Relaxed structures from a DFT study of Si substituting for Ti at the (101) twin boundary in C54 TiSi2

They can include metastable forms and reference structures, such as a clean host or a free molecule. Learned potentials proposed many of the starting structures, and made any amorphous part.

A bicrystal and its third vector (Si113Ti55), relaxed in r2SCAN:
168
Lattice="8.228 4.885 -0.0094 -8.228 4.885 0.0109 -0.0359 0.0045 28.9503" pbc="T T T"
Si 2.458 2.668 -0.001
Ti -3.068 2.871 0.01
Si -0.409 2.873 0.008
Si -6.572 5.109 0.01
Si 1.659 5.111 -0.001
Si -3.703 5.316 0.01
Ti -1.044 5.314 0.012
Si 4.525 5.316 0
Ti 7.184 5.314 0
Si 2.457 7.552 0
Ti -3.069 7.757 0.011
Si -0.409 7.758 0.01
Ti 1.04 1.699 1.983
Ti -5.152 4.142 1.993
Si 0.291 4.138 2.041
Ti 3.075 4.142 1.984
Ti 1.038 6.582 1.984
Si 3.827 6.581 2.041
Si 0.29 9.023 2.04
Si -1.756 1.708 2.079
Si -2.357 4.15 2.08
Si 5.873 4.15 2.07
Si -4.403 6.582 2.051
Si -1.758 6.593 2.081
Si -0.307 0.54 4.142
Si -3.807 2.984 4.142
Ti -1.031 2.98 4.146
Si 1.758 2.957 4.101
Si 4.421 2.984 4.133
Si -5.872 5.398 4.112
Ti -3.084 5.425 4.147
Si -0.309 5.424 4.141
Si 2.357 5.398 4.103
Ti 5.146 5.425 4.138
Si 1.759 7.841 4.098
Ti -1.031 7.866 4.148
Si -2.367 1.822 6.223
Si 0.311 1.801 6.196
Si -4.416 4.249 6.208
Ti 1.027 4.242 6.185
Si 3.808 4.247 6.204
Si -1.754 4.266 6.224
Si 6.474 4.27 6.207
Ti -5.14 6.69 6.194
Si -2.359 6.708 6.224
Si 0.316 6.684 6.187
Ti 3.087 6.689 6.184
Ti 1.032 9.128 6.179
Ti -1.036 0.636 8.324
Ti -3.097 3.088 8.303
Si -0.317 3.083 8.273
Si 2.358 3.084 8.269
Ti 5.151 3.093 8.318
Si -6.452 5.54 8.258
Si -3.803 5.534 8.288
Ti -1.031 5.531 8.319
Si 1.748 5.523 8.267
Si 4.413 5.529 8.28
Si -0.316 7.959 8.252
Si 2.362 7.968 8.261
Si 0.418 9.271 10.195
Ti 1.005 1.913 10.341
Si 0.286 4.347 10.335
Si 3.805 6.79 10.348
Si -1.771 1.944 10.391
Ti -5.128 4.361 10.353
Si -2.355 4.371 10.387
Ti 3.066 4.353 10.355
Si 5.806 4.425 10.366
Si -4.423 6.807 10.376
Si -1.837 6.807 10.389
Ti 1.025 6.804 10.351
Si -0.564 7.996 12.168
Si 1.73 3.182 12.412
Si -5.929 5.635 12.406
Si -0.311 5.593 12.435
Si 2.322 5.607 12.415
Si 1.948 8.062 12.386
Si -0.402 0.722 12.478
Si -3.803 3.211 12.464
Ti -1.066 3.19 12.511
Si 4.329 3.204 12.494
Ti -3.115 5.638 12.5
Ti 5.1 5.656 12.515
Ti -7.255 4.439 14.436
Si 6.503 4.561 14.39
Si 0.367 2.023 14.46
Ti 3.009 2.023 14.475
Si -2.508 2.239 14.499
Si -4.573 4.472 14.491
Ti 0.97 4.492 14.465
Si 3.636 4.472 14.501
Si -1.706 4.711 14.472
Si 0.312 6.903 14.545
Ti 3.006 6.915 14.469
Si -2.486 7.113 14.478
Ti -1.106 3.204 16.442
Ti 5.078 5.641 16.45
Si -0.376 0.747 16.491
Si -3.887 3.2 16.526
Si 1.684 3.195 16.531
Si 4.342 3.195 16.517
Ti -3.158 5.636 16.489
Si 2.275 5.645 16.541
Ti -1.127 8.083 16.456
Si 1.692 8.093 16.542
Si -5.942 5.641 16.554
Si -0.373 5.642 16.575
Si -1.827 1.942 18.57
Ti 0.954 1.914 18.592
Ti -5.216 4.359 18.61
Si -2.432 4.385 18.587
Si 0.245 4.356 18.614
Ti 3.013 4.36 18.6
Si 5.798 4.385 18.57
Si -4.495 6.801 18.618
Si -1.836 6.83 18.591
Ti 0.964 6.803 18.611
Si 3.742 6.799 18.601
Si 0.23 9.241 18.601
Ti -1.101 0.655 20.657
Ti -3.157 3.094 20.661
Si -0.386 3.091 20.686
Si 2.292 3.079 20.679
Ti 5.071 3.097 20.652
Si -6.55 5.523 20.688
Si -3.876 5.536 20.686
Ti -1.098 5.536 20.665
Si 1.683 5.522 20.685
Si 4.353 5.537 20.672
Si -0.381 7.981 20.686
Si 2.29 7.965 20.68
Si -2.434 1.827 22.747
Si 0.24 1.811 22.744
Si -1.823 4.271 22.749
Si 3.732 4.254 22.745
Si 6.406 4.271 22.737
Si -2.434 6.713 22.749
Si 0.24 6.697 22.746
Ti 3.014 1.811 22.767
Si -4.496 4.255 22.755
Ti 0.957 4.252 22.768
Ti 3.016 6.695 22.769
Ti 0.958 9.138 22.768
Si -0.379 0.549 24.823
Si -3.876 2.992 24.824
Ti -1.101 2.99 24.824
Si 1.687 2.963 24.848
Si 4.351 2.992 24.813
Ti -3.155 5.432 24.826
Si -0.378 5.435 24.825
Si 2.285 5.406 24.849
Ti 5.073 5.432 24.815
Si 1.687 7.848 24.848
Ti -1.101 7.875 24.826
Si -5.943 5.405 24.859
Si -1.828 1.716 26.889
Si 0.219 4.149 26.909
Si -2.427 4.158 26.89
Si 5.8 4.159 26.88
Si -4.474 6.59 26.919
Si -1.828 6.601 26.891
Si 3.754 6.59 26.908
Si 0.218 9.033 26.907
Ti 0.967 1.708 26.966
Ti 3.006 4.15 26.966
Ti -5.223 4.15 26.977
Ti 0.967 6.593 26.966
